Relaxed surfaces of Zr3N4 (I-43d)

Miller indices refer to the conventional cell with roughly a = 6.7 Å. A slab's termination, or an adsorbate's site, needn't be the most stable one. Unless it was free, the lattice is the bulk crystal's, which may come from another functional.

A (100) slab (64 N and 48 Zr atoms), relaxed in r2SCAN:
112
Lattice="6.7777 0 0 0 13.5554 0 0 0 28.5554" pbc="T T F"
Zr 0.625 1.302 7.664
Zr 0.625 8.08 7.664
N 2.739 0.979 7.843
N 2.739 7.757 7.843
N 0.063 6.267 7.976
N 0.063 13.045 7.976
Zr 4.545 0.027 8.433
Zr 4.545 6.805 8.433
N 5.415 2.049 8.589
N 5.415 8.826 8.589
N 4.579 4.704 8.859
N 4.579 11.482 8.859
Zr 3.283 2.851 9.051
Zr 3.283 9.629 9.051
Zr 6.656 4.285 9.169
Zr 6.656 11.063 9.169
N 1.084 2.143 9.587
N 1.084 8.92 9.587
N 1.998 4.631 9.665
N 1.998 11.408 9.665
Zr 1.643 6.716 10.092
Zr 1.643 13.494 10.092
N 3.77 0.33 10.424
N 3.77 7.108 10.424
N 6.324 6.341 10.56
N 6.324 13.119 10.56
Zr 5.836 1.672 10.79
Zr 5.836 8.449 10.79
Zr 4.222 5.051 10.96
Zr 4.222 11.829 10.96
N 3.73 2.871 11.155
N 3.73 9.649 11.155
N 6.261 3.826 11.293
N 6.261 10.603 11.293
Zr 1.62 3.371 11.663
Zr 1.62 10.149 11.663
N 1.258 1.251 12.136
N 1.258 8.029 12.136
N 2.108 5.494 12.162
N 2.108 12.272 12.162
Zr 3.354 0.857 12.573
Zr 6.754 5.933 12.605
Zr 3.354 7.635 12.573
Zr 6.754 12.71 12.605
N 5.486 1.263 12.963
N 5.486 8.041 12.963
N 4.632 5.499 13.075
N 4.632 12.277 13.075
Zr 5.127 3.35 13.463
Zr 5.127 10.128 13.463
N 2.98 2.953 13.809
N 2.98 9.73 13.809
N 0.437 3.818 13.853
N 0.437 10.596 13.853
Zr 0.854 1.661 14.301
Zr 2.535 5.05 14.255
Zr 0.854 8.439 14.301
Zr 2.535 11.828 14.255
N 2.952 0.429 14.702
N 0.409 6.342 14.746
N 2.952 7.207 14.702
N 0.409 13.119 14.746
Zr 5.04 6.739 15.093
Zr 5.04 13.516 15.093
N 5.534 2.11 15.481
N 5.534 8.888 15.481
N 4.681 4.652 15.592
N 4.681 11.43 15.592
Zr 3.412 2.544 15.951
Zr 0.035 4.246 15.983
Zr 3.412 9.321 15.951
Zr 0.035 11.023 15.983
N 1.281 2.105 16.394
N 2.131 4.64 16.42
N 1.281 8.883 16.394
N 2.131 11.418 16.42
Zr 1.768 6.76 16.893
Zr 1.768 13.538 16.893
N 3.906 0.437 17.263
N 3.906 7.215 17.263
N 6.436 6.26 17.4
N 6.436 13.038 17.4
Zr 5.945 1.663 17.596
Zr 5.945 8.44 17.596
Zr 4.331 5.061 17.765
Zr 4.331 11.838 17.765
N 3.843 2.952 17.996
N 3.843 9.73 17.996
N 6.397 3.719 18.131
N 6.397 10.497 18.131
Zr 1.745 3.327 18.464
Zr 1.745 10.105 18.464
N 1.391 1.242 18.89
N 1.391 8.019 18.89
N 2.304 5.532 18.969
N 2.304 12.309 18.969
Zr 3.51 0.896 19.386
Zr 3.51 7.674 19.386
Zr 0.106 6.24 19.504
Zr 0.106 13.018 19.504
N 5.588 1.315 19.697
N 5.588 8.093 19.697
N 4.751 5.438 19.967
N 4.751 12.215 19.967
Zr 5.621 3.416 20.123
Zr 5.621 10.194 20.123
N 3.326 2.878 20.579
N 3.326 9.656 20.579
N 0.65 4.368 20.713
N 0.65 11.145 20.713
Zr 2.764 4.691 20.891
Zr 2.764 11.469 20.891
